Relaxed crystal structures

KClO3 (P21/m), relaxed in r2SCAN:
{"group": "P2_1/m", "cell": {"a": 4.656, "b": 5.569, "c": 6.905, "beta": 107.95}, "sites": [["K", "2e", 0.1487, 0.25, 0.2895], ["Cl", "2e", 0.4457, 0.25, 0.8259], ["O", "2e", 0.7818, 0.25, 0.8815], ["O", "4f", 0.3379, 0.035, 0.6949]]}
